Relaxed structures from a DFT study of atomic F adsorbed on hydroxylated rutile SnO2(110), with 4.7 terminal OH and 4.7 bridging OH per nm²

They can include metastable forms and reference structures, such as a clean host or a free molecule. Learned potentials proposed many of the starting structures, and made any amorphous part.

A slab (FH24O108Sn48, net moment 1 μB), relaxed in r2SCAN+rVV10 with the first 90 atoms held:
181
Lattice="11.7086 0 0 4.0184 10.9974 0 0 0 32" pbc="T T F"
H 0.828 0.143 5.003
H 3.453 1.976 5.006
H 6.062 3.806 5
H 8.692 5.643 5.003
H 11.317 7.475 5.007
H 13.927 9.304 5.001
O 2.922 1.295 5.444
O 5.537 3.125 5.444
O 8.164 4.962 5.444
O 10.786 6.794 5.445
O 13.402 8.622 5.445
O 4.319 10.459 5.444
H 6.565 1.755 5.693
H 9.187 3.588 5.692
H 11.807 5.422 5.694
H 2.718 7.256 5.695
H 5.341 9.089 5.694
H 7.963 10.921 5.693
O 7.095 1.01 6.107
O 9.716 2.843 6.107
O 12.337 4.676 6.109
O 3.249 6.51 6.108
O 5.871 8.343 6.108
O 8.492 10.176 6.108
O 9.669 0.12 7.24
O 12.29 1.953 7.241
O 3.202 3.786 7.242
O 5.824 5.619 7.24
O 8.445 7.452 7.241
O 11.066 9.284 7.242
Sn 2.659 1.777 7.392
Sn 5.279 3.61 7.392
Sn 7.901 5.443 7.391
Sn 10.522 7.275 7.392
Sn 13.143 9.109 7.392
Sn 4.056 10.942 7.392
Sn 8.5 1.793 7.465
Sn 11.122 3.626 7.466
Sn 2.034 5.459 7.466
Sn 4.655 7.292 7.465
Sn 7.277 9.125 7.465
Sn 9.898 10.958 7.466
O 4.719 1.633 7.638
O 7.339 3.466 7.635
O 9.961 5.299 7.638
O 12.582 7.132 7.638
O 3.494 8.965 7.635
O 6.116 10.798 7.637
O 7.262 0.776 8.745
O 9.883 2.609 8.745
O 12.504 4.442 8.746
O 3.417 6.274 8.745
O 6.038 8.107 8.745
O 8.659 9.94 8.746
O 11.658 0.071 9.449
O 2.571 1.904 9.449
O 5.192 3.738 9.449
O 7.813 5.571 9.449
O 10.434 7.403 9.45
O 13.056 9.236 9.45
Sn 1.314 0.911 10.747
O 5.114 1.058 10.712
Sn 3.936 2.744 10.747
O 7.735 2.891 10.712
Sn 6.556 4.577 10.747
O 10.356 4.724 10.713
Sn 9.178 6.41 10.747
O 12.977 6.557 10.713
Sn 11.799 8.243 10.747
O 3.89 8.39 10.713
Sn 14.42 10.076 10.748
O 6.511 10.223 10.714
Sn 7.173 0.904 10.802
Sn 9.794 2.737 10.802
Sn 12.415 4.57 10.802
Sn 3.328 6.403 10.802
Sn 5.949 8.236 10.802
Sn 8.57 10.069 10.803
O 9.226 0.759 10.857
O 11.847 2.592 10.857
O 2.76 4.425 10.857
O 5.381 6.258 10.858
O 8.002 8.091 10.858
O 10.623 9.924 10.857
O 2.657 1.782 12.054
O 5.278 3.615 12.054
O 7.899 5.448 12.054
O 10.52 7.28 12.055
O 13.141 9.114 12.055
O 4.054 10.947 12.054
O 7.126 0.98 12.848
O 9.743 2.807 12.848
O 12.365 4.642 12.847
O 3.279 6.475 12.849
O 5.894 8.305 12.848
O 8.519 10.143 12.845
O 9.639 0.166 14.049
O 12.265 1.999 14.046
O 3.175 3.829 14.046
O 5.795 5.665 14.05
O 8.416 7.5 14.041
O 11.037 9.331 14.04
Sn 5.849 0.016 14.143
Sn 11.693 0.021 14.098
Sn 2.608 1.853 14.102
Sn 5.227 3.687 14.101
Sn 7.849 5.521 14.1
Sn 10.47 7.352 14.102
Sn 7.237 9.177 14.144
Sn 13.09 9.184 14.101
O 4.666 1.698 14.194
Sn 8.463 1.849 14.164
O 7.286 3.534 14.187
Sn 11.087 3.68 14.152
O 9.908 5.367 14.19
Sn 13.707 5.512 14.153
O 12.528 7.198 14.19
Sn 4.618 7.347 14.162
O 3.441 9.032 14.186
O 6.064 10.864 14.189
O 9.835 2.686 15.449
O 8.602 10.025 15.439
O 7.193 0.856 15.46
O 12.454 4.515 15.45
O 3.363 6.345 15.451
O 5.987 8.196 15.457
O 11.619 0.138 16.151
O 2.531 1.966 16.165
O 5.139 3.8 16.16
O 7.76 5.654 16.154
O 10.375 7.491 16.159
O 12.998 9.31 16.155
O 7.681 2.958 17.226
O 3.833 8.449 17.241
O 5.058 1.113 17.347
O 10.306 4.79 17.254
O 12.924 6.62 17.261
O 6.474 10.292 17.307
Sn 1.272 0.963 17.439
Sn 3.898 2.801 17.448
Sn 6.526 4.626 17.434
Sn 9.145 6.458 17.439
Sn 11.767 8.292 17.444
Sn 14.389 10.123 17.431
Sn 7.135 0.981 17.527
Sn 9.74 2.815 17.506
Sn 12.362 4.645 17.51
Sn 3.274 6.478 17.509
Sn 5.891 8.308 17.521
Sn 8.526 10.118 17.473
O 9.211 0.801 17.631
O 11.816 2.637 17.653
O 2.732 4.47 17.658
O 5.352 6.297 17.651
O 7.973 8.134 17.666
O 10.595 9.969 17.662
O 2.646 1.788 18.808
O 5.31 3.579 18.799
O 7.931 5.406 18.788
O 10.547 7.243 18.792
O 13.172 9.082 18.789
O 4.083 10.903 18.787
H 5.84 2.85 19.235
H 8.466 4.656 19.199
H 11.075 6.503 19.218
H 13.698 8.343 19.217
H 4.611 10.149 19.203
H 3.14 1.066 19.268
O 9.455 3.293 19.445
O 6.982 1.54 19.454
O 12.108 5.129 19.455
O 3.022 6.966 19.454
O 5.577 8.787 19.45
O 8.291 10.626 19.466
H 8.859 2.634 19.838
H 11.6 4.446 19.915
H 2.502 6.288 19.907
H 5.042 8.106 19.884
H 6.812 0.804 20.072
H 9.438 10.33 20.466
F 10.269 10.362 20.962

A slab (FH24O108Sn48, net moment 1 μB), relaxed in r2SCAN+rVV10 with the first 90 atoms held:
181
Lattice="11.7086 0 0 4.0184 10.9974 0 0 0 32" pbc="T T F"
H 0.828 0.143 5.003
H 3.453 1.976 5.006
H 6.062 3.806 5
H 8.692 5.643 5.003
H 11.317 7.475 5.007
H 13.927 9.304 5.001
O 2.922 1.295 5.444
O 5.537 3.125 5.444
O 8.164 4.962 5.444
O 10.786 6.794 5.445
O 13.402 8.622 5.445
O 4.319 10.459 5.444
H 6.565 1.755 5.693
H 9.187 3.588 5.692
H 11.807 5.422 5.694
H 2.718 7.256 5.695
H 5.341 9.089 5.694
H 7.963 10.921 5.693
O 7.095 1.01 6.107
O 9.716 2.843 6.107
O 12.337 4.676 6.109
O 3.249 6.51 6.108
O 5.871 8.343 6.108
O 8.492 10.176 6.108
O 9.669 0.12 7.24
O 12.29 1.953 7.241
O 3.202 3.786 7.242
O 5.824 5.619 7.24
O 8.445 7.452 7.241
O 11.066 9.284 7.242
Sn 2.659 1.777 7.392
Sn 5.279 3.61 7.392
Sn 7.901 5.443 7.391
Sn 10.522 7.275 7.392
Sn 13.143 9.109 7.392
Sn 4.056 10.942 7.392
Sn 8.5 1.793 7.465
Sn 11.122 3.626 7.466
Sn 2.034 5.459 7.466
Sn 4.655 7.292 7.465
Sn 7.277 9.125 7.465
Sn 9.898 10.958 7.466
O 4.719 1.633 7.638
O 7.339 3.466 7.635
O 9.961 5.299 7.638
O 12.582 7.132 7.638
O 3.494 8.965 7.635
O 6.116 10.798 7.637
O 7.262 0.776 8.745
O 9.883 2.609 8.745
O 12.504 4.442 8.746
O 3.417 6.274 8.745
O 6.038 8.107 8.745
O 8.659 9.94 8.746
O 11.658 0.071 9.449
O 2.571 1.904 9.449
O 5.192 3.738 9.449
O 7.813 5.571 9.449
O 10.434 7.403 9.45
O 13.056 9.236 9.45
Sn 1.314 0.911 10.747
O 5.114 1.058 10.712
Sn 3.936 2.744 10.747
O 7.735 2.891 10.712
Sn 6.556 4.577 10.747
O 10.356 4.724 10.713
Sn 9.178 6.41 10.747
O 12.977 6.557 10.713
Sn 11.799 8.243 10.747
O 3.89 8.39 10.713
Sn 14.42 10.076 10.748
O 6.511 10.223 10.714
Sn 7.173 0.904 10.802
Sn 9.794 2.737 10.802
Sn 12.415 4.57 10.802
Sn 3.328 6.403 10.802
Sn 5.949 8.236 10.802
Sn 8.57 10.069 10.803
O 9.226 0.759 10.857
O 11.847 2.592 10.857
O 2.76 4.425 10.857
O 5.381 6.258 10.858
O 8.002 8.091 10.858
O 10.623 9.924 10.857
O 2.657 1.782 12.054
O 5.278 3.615 12.054
O 7.899 5.448 12.054
O 10.52 7.28 12.055
O 13.141 9.114 12.055
O 4.054 10.947 12.054
O 7.124 0.971 12.847
O 9.746 2.805 12.846
O 12.37 4.639 12.847
O 3.28 6.468 12.849
O 5.901 8.303 12.847
O 8.525 10.137 12.848
O 5.796 5.662 14.049
O 8.419 7.496 14.047
Sn 11.698 0.015 14.105
O 9.645 0.162 14.052
Sn 2.608 1.85 14.102
O 12.265 1.993 14.053
Sn 5.231 3.682 14.1
O 3.176 3.83 14.058
Sn 7.851 5.516 14.1
Sn 10.473 7.348 14.099
Sn 7.245 9.176 14.145
Sn 13.095 9.182 14.102
O 11.039 9.329 14.057
Sn 5.843 0.012 14.158
O 4.665 1.696 14.18
Sn 8.467 1.843 14.153
O 7.29 3.531 14.184
Sn 11.089 3.677 14.151
O 9.909 5.362 14.185
Sn 13.71 5.514 14.16
O 12.531 7.197 14.179
Sn 4.62 7.341 14.15
O 3.446 9.027 14.187
O 6.066 10.859 14.19
O 7.203 0.855 15.447
O 9.834 2.68 15.446
O 12.454 4.518 15.445
O 5.98 8.197 15.449
O 3.359 6.377 15.463
O 8.584 10.029 15.458
O 11.632 0.108 16.167
O 2.533 1.943 16.163
O 5.149 3.792 16.152
O 7.76 5.647 16.154
O 10.394 7.466 16.152
O 13.036 9.285 16.159
O 12.928 6.614 17.249
O 5.057 1.111 17.263
O 7.693 2.95 17.258
O 10.307 4.776 17.255
Sn 1.279 0.959 17.45
Sn 3.906 2.789 17.437
Sn 6.531 4.611 17.434
Sn 9.158 6.444 17.431
Sn 11.774 8.285 17.434
O 3.882 8.463 17.387
O 6.448 10.255 17.405
Sn 7.12 0.976 17.505
Sn 9.754 2.795 17.504
Sn 12.367 4.643 17.502
Sn 3.277 6.47 17.53
Sn 5.927 8.261 17.492
Sn 8.533 10.135 17.519
Sn 14.387 10.123 17.455
O 9.183 0.794 17.623
O 11.833 2.646 17.62
O 2.735 4.457 17.645
O 5.348 6.272 17.618
O 8.006 8.13 17.63
O 10.609 9.959 17.632
O 11.659 0.075 18.769
O 2.683 1.751 18.806
O 5.313 3.566 18.79
O 7.937 5.402 18.785
O 10.555 7.238 18.791
O 13.171 9.066 18.799
H 5.845 2.819 19.205
H 8.463 4.66 19.206
H 11.086 6.495 19.209
H 13.697 8.315 19.219
H 3.197 1.027 19.253
O 12.107 5.122 19.45
O 6.856 1.451 19.451
O 9.506 3.279 19.45
O 2.96 6.926 19.463
O 8.377 10.64 19.475
O 5.98 8.267 19.556
H 4.279 10.668 19.631
H 6.289 0.782 19.865
H 8.995 2.596 19.907
H 11.583 4.44 19.894
H 2.424 6.241 19.889
H 8.095 9.915 20.046
H 5.326 9.198 20.333
F 4.884 9.973 20.831

A slab (FH24O108Sn48, net moment 1 μB), relaxed in r2SCAN+rVV10 with the first 90 atoms held:
181
Lattice="11.7086 0 0 4.0184 10.9974 0 0 0 32" pbc="T T F"
H 0.828 0.143 5.003
H 3.453 1.976 5.006
H 6.062 3.806 5
H 8.692 5.643 5.003
H 11.317 7.475 5.007
H 13.927 9.304 5.001
O 2.922 1.295 5.444
O 5.537 3.125 5.444
O 8.164 4.962 5.444
O 10.786 6.794 5.445
O 13.402 8.622 5.445
O 4.319 10.459 5.444
H 6.565 1.755 5.693
H 9.187 3.588 5.692
H 11.807 5.422 5.694
H 2.718 7.256 5.695
H 5.341 9.089 5.694
H 7.963 10.921 5.693
O 7.095 1.01 6.107
O 9.716 2.843 6.107
O 12.337 4.676 6.109
O 3.249 6.51 6.108
O 5.871 8.343 6.108
O 8.492 10.176 6.108
O 9.669 0.12 7.24
O 12.29 1.953 7.241
O 3.202 3.786 7.242
O 5.824 5.619 7.24
O 8.445 7.452 7.241
O 11.066 9.284 7.242
Sn 2.659 1.777 7.392
Sn 5.279 3.61 7.392
Sn 7.901 5.443 7.391
Sn 10.522 7.275 7.392
Sn 13.143 9.109 7.392
Sn 4.056 10.942 7.392
Sn 8.5 1.793 7.465
Sn 11.122 3.626 7.466
Sn 2.034 5.459 7.466
Sn 4.655 7.292 7.465
Sn 7.277 9.125 7.465
Sn 9.898 10.958 7.466
O 4.719 1.633 7.638
O 7.339 3.466 7.635
O 9.961 5.299 7.638
O 12.582 7.132 7.638
O 3.494 8.965 7.635
O 6.116 10.798 7.637
O 7.262 0.776 8.745
O 9.883 2.609 8.745
O 12.504 4.442 8.746
O 3.417 6.274 8.745
O 6.038 8.107 8.745
O 8.659 9.94 8.746
O 11.658 0.071 9.449
O 2.571 1.904 9.449
O 5.192 3.738 9.449
O 7.813 5.571 9.449
O 10.434 7.403 9.45
O 13.056 9.236 9.45
Sn 1.314 0.911 10.747
O 5.114 1.058 10.712
Sn 3.936 2.744 10.747
O 7.735 2.891 10.712
Sn 6.556 4.577 10.747
O 10.356 4.724 10.713
Sn 9.178 6.41 10.747
O 12.977 6.557 10.713
Sn 11.799 8.243 10.747
O 3.89 8.39 10.713
Sn 14.42 10.076 10.748
O 6.511 10.223 10.714
Sn 7.173 0.904 10.802
Sn 9.794 2.737 10.802
Sn 12.415 4.57 10.802
Sn 3.328 6.403 10.802
Sn 5.949 8.236 10.802
Sn 8.57 10.069 10.803
O 9.226 0.759 10.857
O 11.847 2.592 10.857
O 2.76 4.425 10.857
O 5.381 6.258 10.858
O 8.002 8.091 10.858
O 10.623 9.924 10.857
O 2.657 1.782 12.054
O 5.278 3.615 12.054
O 7.899 5.448 12.054
O 10.52 7.28 12.055
O 13.141 9.114 12.055
O 4.054 10.947 12.054
O 7.128 0.973 12.847
O 9.746 2.802 12.848
O 12.367 4.638 12.847
O 3.283 6.472 12.847
O 5.9 8.303 12.847
O 8.523 10.137 12.846
O 12.263 1.997 14.049
O 3.176 3.83 14.046
Sn 11.697 0.016 14.1
O 9.643 0.164 14.058
Sn 2.609 1.85 14.1
Sn 5.231 3.683 14.099
Sn 7.853 5.516 14.101
Sn 13.711 5.51 14.145
O 5.797 5.663 14.057
Sn 10.473 7.347 14.105
O 8.421 7.494 14.052
Sn 13.093 9.182 14.102
O 11.041 9.324 14.053
Sn 5.847 0.011 14.152
O 4.667 1.697 14.184
Sn 8.468 1.848 14.16
O 7.289 3.532 14.179
Sn 11.087 3.675 14.15
O 9.913 5.361 14.187
O 12.532 7.193 14.191
Sn 4.619 7.344 14.158
O 3.441 9.028 14.18
Sn 7.243 9.175 14.153
O 6.066 10.862 14.184
O 7.211 0.853 15.445
O 12.447 4.531 15.448
O 5.979 8.187 15.447
O 8.61 10.011 15.446
O 9.824 2.712 15.462
O 3.342 6.362 15.458
O 11.616 0.125 16.152
O 2.519 1.982 16.154
O 5.151 3.801 16.152
O 7.794 5.619 16.159
O 10.407 7.44 16.167
O 13.018 9.275 16.164
O 7.686 2.948 17.249
O 5.065 1.111 17.255
O 3.833 8.443 17.263
O 6.469 10.281 17.258
Sn 1.289 0.946 17.433
Sn 3.916 2.779 17.431
Sn 6.531 4.62 17.433
O 10.349 4.798 17.388
O 12.914 6.59 17.404
Sn 11.764 8.291 17.45
Sn 14.39 10.121 17.437
Sn 7.124 0.977 17.502
Sn 9.744 2.804 17.529
Sn 12.393 4.595 17.491
Sn 3.29 6.47 17.52
Sn 9.144 6.458 17.456
Sn 5.896 8.308 17.505
Sn 8.53 10.126 17.505
O 9.201 0.792 17.645
O 11.813 2.605 17.612
O 2.763 4.465 17.634
O 5.367 6.294 17.632
O 7.959 8.126 17.624
O 10.609 9.978 17.62
O 2.694 1.736 18.785
O 5.313 3.572 18.791
O 7.929 5.4 18.8
O 10.435 7.407 18.77
O 13.167 9.084 18.806
O 4.089 10.898 18.79
H 3.22 0.994 19.205
H 5.844 2.829 19.209
H 8.455 4.649 19.219
H 4.621 10.152 19.204
H 13.681 8.361 19.254
O 6.863 1.457 19.45
O 9.429 3.262 19.462
O 3.136 6.977 19.476
O 5.632 8.784 19.45
O 8.282 10.611 19.45
O 12.444 4.59 19.555
H 10.757 7.005 19.631
H 6.338 0.775 19.894
H 8.897 2.576 19.89
H 5.065 8.115 19.865
H 7.771 9.928 19.907
H 2.85 6.255 20.048
H 11.824 5.544 20.326
F 11.396 6.329 20.823

A slab (FH24O108Sn48, net moment 1 μB), relaxed in r2SCAN+rVV10 with the first 90 atoms held:
181
Lattice="11.7086 0 0 4.0184 10.9974 0 0 0 32" pbc="T T F"
H 0.828 0.143 5.003
H 3.453 1.976 5.006
H 6.062 3.806 5
H 8.692 5.643 5.003
H 11.317 7.475 5.007
H 13.927 9.304 5.001
O 2.922 1.295 5.444
O 5.537 3.125 5.444
O 8.164 4.962 5.444
O 10.786 6.794 5.445
O 13.402 8.622 5.445
O 4.319 10.459 5.444
H 6.565 1.755 5.693
H 9.187 3.588 5.692
H 11.807 5.422 5.694
H 2.718 7.256 5.695
H 5.341 9.089 5.694
H 7.963 10.921 5.693
O 7.095 1.01 6.107
O 9.716 2.843 6.107
O 12.337 4.676 6.109
O 3.249 6.51 6.108
O 5.871 8.343 6.108
O 8.492 10.176 6.108
O 9.669 0.12 7.24
O 12.29 1.953 7.241
O 3.202 3.786 7.242
O 5.824 5.619 7.24
O 8.445 7.452 7.241
O 11.066 9.284 7.242
Sn 2.659 1.777 7.392
Sn 5.279 3.61 7.392
Sn 7.901 5.443 7.391
Sn 10.522 7.275 7.392
Sn 13.143 9.109 7.392
Sn 4.056 10.942 7.392
Sn 8.5 1.793 7.465
Sn 11.122 3.626 7.466
Sn 2.034 5.459 7.466
Sn 4.655 7.292 7.465
Sn 7.277 9.125 7.465
Sn 9.898 10.958 7.466
O 4.719 1.633 7.638
O 7.339 3.466 7.635
O 9.961 5.299 7.638
O 12.582 7.132 7.638
O 3.494 8.965 7.635
O 6.116 10.798 7.637
O 7.262 0.776 8.745
O 9.883 2.609 8.745
O 12.504 4.442 8.746
O 3.417 6.274 8.745
O 6.038 8.107 8.745
O 8.659 9.94 8.746
O 11.658 0.071 9.449
O 2.571 1.904 9.449
O 5.192 3.738 9.449
O 7.813 5.571 9.449
O 10.434 7.403 9.45
O 13.056 9.236 9.45
Sn 1.314 0.911 10.747
O 5.114 1.058 10.712
Sn 3.936 2.744 10.747
O 7.735 2.891 10.712
Sn 6.556 4.577 10.747
O 10.356 4.724 10.713
Sn 9.178 6.41 10.747
O 12.977 6.557 10.713
Sn 11.799 8.243 10.747
O 3.89 8.39 10.713
Sn 14.42 10.076 10.748
O 6.511 10.223 10.714
Sn 7.173 0.904 10.802
Sn 9.794 2.737 10.802
Sn 12.415 4.57 10.802
Sn 3.328 6.403 10.802
Sn 5.949 8.236 10.802
Sn 8.57 10.069 10.803
O 9.226 0.759 10.857
O 11.847 2.592 10.857
O 2.76 4.425 10.857
O 5.381 6.258 10.858
O 8.002 8.091 10.858
O 10.623 9.924 10.857
O 2.657 1.782 12.054
O 5.278 3.615 12.054
O 7.899 5.448 12.054
O 10.52 7.28 12.055
O 13.141 9.114 12.055
O 4.054 10.947 12.054
O 7.125 0.975 12.849
O 9.74 2.805 12.848
O 12.365 4.643 12.845
O 3.282 6.478 12.848
O 5.898 8.305 12.849
O 8.521 10.14 12.847
O 12.263 2 14.041
O 3.174 3.831 14.04
O 5.794 5.664 14.05
O 8.421 7.496 14.047
O 11.039 9.326 14.047
Sn 11.695 0.021 14.101
O 9.641 0.165 14.051
Sn 2.607 1.853 14.101
Sn 5.228 3.684 14.101
Sn 11.083 3.677 14.144
Sn 7.849 5.519 14.098
Sn 13.713 5.513 14.143
Sn 10.472 7.35 14.103
Sn 13.092 9.184 14.102
Sn 5.845 0.012 14.154
O 4.665 1.698 14.189
Sn 8.465 1.847 14.163
O 7.287 3.532 14.186
O 9.91 5.364 14.188
O 12.531 7.196 14.194
Sn 4.619 7.346 14.165
O 3.441 9.032 14.187
Sn 7.243 9.178 14.153
O 6.064 10.865 14.189
O 12.448 4.526 15.438
O 5.991 8.183 15.449
O 7.21 0.845 15.451
O 9.833 2.696 15.457
O 3.348 6.353 15.46
O 8.61 10.013 15.451
O 11.607 0.153 16.154
O 2.513 1.989 16.158
O 5.136 3.809 16.154
O 7.776 5.634 16.151
O 10.397 7.462 16.166
O 13.004 9.296 16.161
O 7.68 2.948 17.241
O 3.838 8.454 17.226
O 5.062 1.118 17.261
O 10.322 4.79 17.308
O 12.923 6.61 17.35
O 6.463 10.287 17.255
Sn 1.284 0.956 17.439
Sn 3.905 2.791 17.443
Sn 6.527 4.622 17.43
Sn 9.138 6.459 17.44
Sn 11.763 8.298 17.449
Sn 14.392 10.123 17.434
Sn 7.121 0.976 17.509
Sn 9.738 2.807 17.522
Sn 12.373 4.616 17.472
Sn 3.292 6.477 17.527
Sn 5.896 8.311 17.506
Sn 8.518 10.141 17.51
O 5.368 6.298 17.629
O 9.199 0.796 17.651
O 11.82 2.633 17.666
O 2.733 4.468 17.66
O 7.973 8.133 17.653
O 10.597 9.966 17.659
O 2.685 1.744 18.792
O 5.31 3.581 18.789
O 7.93 5.402 18.788
O 10.511 7.284 18.809
O 13.175 9.076 18.799
O 4.088 10.902 18.789
H 3.212 1.004 19.219
H 5.836 2.842 19.216
H 8.458 4.647 19.203
H 13.706 8.348 19.236
H 4.623 10.151 19.199
H 11.005 6.564 19.271
O 5.61 8.789 19.445
O 6.869 1.465 19.454
O 9.422 3.286 19.45
O 12.149 5.129 19.465
O 3.142 7.037 19.453
O 8.265 10.626 19.456
H 5.01 8.132 19.835
H 6.349 0.787 19.908
H 8.889 2.605 19.885
H 7.757 9.943 19.916
H 2.976 6.302 20.073
H 13.305 4.834 20.451
F 2.426 4.859 20.95

A slab (FH24O108Sn48, net moment 1 μB), relaxed in r2SCAN+rVV10 with the first 90 atoms held:
181
Lattice="11.7086 0 0 4.0184 10.9974 0 0 0 32" pbc="T T F"
H 0.828 0.143 5.003
H 3.453 1.976 5.006
H 6.062 3.806 5
H 8.692 5.643 5.003
H 11.317 7.475 5.007
H 13.927 9.304 5.001
O 2.922 1.295 5.444
O 5.537 3.125 5.444
O 8.164 4.962 5.444
O 10.786 6.794 5.445
O 13.402 8.622 5.445
O 4.319 10.459 5.444
H 6.565 1.755 5.693
H 9.187 3.588 5.692
H 11.807 5.422 5.694
H 2.718 7.256 5.695
H 5.341 9.089 5.694
H 7.963 10.921 5.693
O 7.095 1.01 6.107
O 9.716 2.843 6.107
O 12.337 4.676 6.109
O 3.249 6.51 6.108
O 5.871 8.343 6.108
O 8.492 10.176 6.108
O 9.669 0.12 7.24
O 12.29 1.953 7.241
O 3.202 3.786 7.242
O 5.824 5.619 7.24
O 8.445 7.452 7.241
O 11.066 9.284 7.242
Sn 2.659 1.777 7.392
Sn 5.279 3.61 7.392
Sn 7.901 5.443 7.391
Sn 10.522 7.275 7.392
Sn 13.143 9.109 7.392
Sn 4.056 10.942 7.392
Sn 8.5 1.793 7.465
Sn 11.122 3.626 7.466
Sn 2.034 5.459 7.466
Sn 4.655 7.292 7.465
Sn 7.277 9.125 7.465
Sn 9.898 10.958 7.466
O 4.719 1.633 7.638
O 7.339 3.466 7.635
O 9.961 5.299 7.638
O 12.582 7.132 7.638
O 3.494 8.965 7.635
O 6.116 10.798 7.637
O 7.262 0.776 8.745
O 9.883 2.609 8.745
O 12.504 4.442 8.746
O 3.417 6.274 8.745
O 6.038 8.107 8.745
O 8.659 9.94 8.746
O 11.658 0.071 9.449
O 2.571 1.904 9.449
O 5.192 3.738 9.449
O 7.813 5.571 9.449
O 10.434 7.403 9.45
O 13.056 9.236 9.45
Sn 1.314 0.911 10.747
O 5.114 1.058 10.712
Sn 3.936 2.744 10.747
O 7.735 2.891 10.712
Sn 6.556 4.577 10.747
O 10.356 4.724 10.713
Sn 9.178 6.41 10.747
O 12.977 6.557 10.713
Sn 11.799 8.243 10.747
O 3.89 8.39 10.713
Sn 14.42 10.076 10.748
O 6.511 10.223 10.714
Sn 7.173 0.904 10.802
Sn 9.794 2.737 10.802
Sn 12.415 4.57 10.802
Sn 3.328 6.403 10.802
Sn 5.949 8.236 10.802
Sn 8.57 10.069 10.803
O 9.226 0.759 10.857
O 11.847 2.592 10.857
O 2.76 4.425 10.857
O 5.381 6.258 10.858
O 8.002 8.091 10.858
O 10.623 9.924 10.857
O 2.657 1.782 12.054
O 5.278 3.615 12.054
O 7.899 5.448 12.054
O 10.52 7.28 12.055
O 13.141 9.114 12.055
O 4.054 10.947 12.054
O 7.123 0.972 12.848
O 9.746 2.807 12.846
O 12.368 4.639 12.848
O 3.275 6.469 12.848
O 5.899 8.307 12.845
O 8.526 10.142 12.848
O 9.647 0.162 14.048
O 12.265 1.992 14.047
O 5.798 5.663 14.042
O 8.418 7.494 14.041
Sn 11.698 0.016 14.103
Sn 2.609 1.85 14.101
Sn 5.231 3.684 14.1
O 3.177 3.829 14.051
Sn 7.852 5.516 14.101
Sn 4.619 7.34 14.144
Sn 10.472 7.348 14.101
Sn 7.249 9.177 14.143
Sn 13.093 9.182 14.099
O 11.039 9.327 14.051
Sn 5.845 0.012 14.165
O 4.667 1.698 14.186
Sn 8.468 1.843 14.152
O 7.29 3.53 14.188
Sn 11.089 3.675 14.153
O 9.909 5.361 14.188
Sn 13.709 5.51 14.162
O 12.531 7.195 14.186
O 3.446 9.027 14.187
O 6.066 10.859 14.193
O 7.218 0.848 15.449
O 9.836 2.678 15.45
O 5.984 8.189 15.438
O 12.454 4.507 15.451
O 3.369 6.358 15.457
O 8.592 10.015 15.46
O 11.624 0.125 16.166
O 2.523 1.96 16.16
O 5.144 3.816 16.154
O 7.758 5.651 16.158
O 10.382 7.471 16.155
O 13.022 9.295 16.152
O 5.066 1.118 17.224
O 12.926 6.609 17.241
O 7.691 2.95 17.255
O 10.307 4.779 17.261
O 3.859 8.451 17.309
Sn 1.282 0.961 17.449
Sn 3.91 2.786 17.433
Sn 6.53 4.617 17.439
Sn 9.151 6.452 17.443
Sn 11.773 8.282 17.431
Sn 14.384 10.12 17.44
O 6.46 10.27 17.351
Sn 7.124 0.974 17.506
Sn 9.746 2.804 17.509
Sn 12.367 4.637 17.508
Sn 3.275 6.468 17.521
Sn 5.91 8.277 17.472
Sn 8.538 10.138 17.527
O 10.614 9.959 17.63
O 9.2 0.797 17.653
O 11.824 2.63 17.657
O 2.736 4.456 17.651
O 5.357 6.294 17.666
O 7.979 8.129 17.66
O 2.694 1.739 18.799
O 5.315 3.565 18.788
O 7.931 5.405 18.792
O 10.556 7.242 18.789
O 13.176 9.063 18.788
O 4.048 10.946 18.809
H 3.226 1.011 19.234
H 5.85 2.815 19.199
H 8.458 4.665 19.219
H 11.082 6.502 19.216
H 13.704 8.308 19.204
H 4.542 10.228 19.273
O 6.836 1.451 19.445
O 9.494 3.29 19.455
O 12.113 5.125 19.453
O 2.959 6.946 19.45
O 5.688 8.796 19.464
O 8.388 10.702 19.452
H 6.235 0.794 19.834
H 8.988 2.607 19.916
H 11.592 4.446 19.906
H 2.425 6.265 19.884
H 8.22 9.969 20.075
H 6.839 8.517 20.458
F 7.666 8.545 20.96
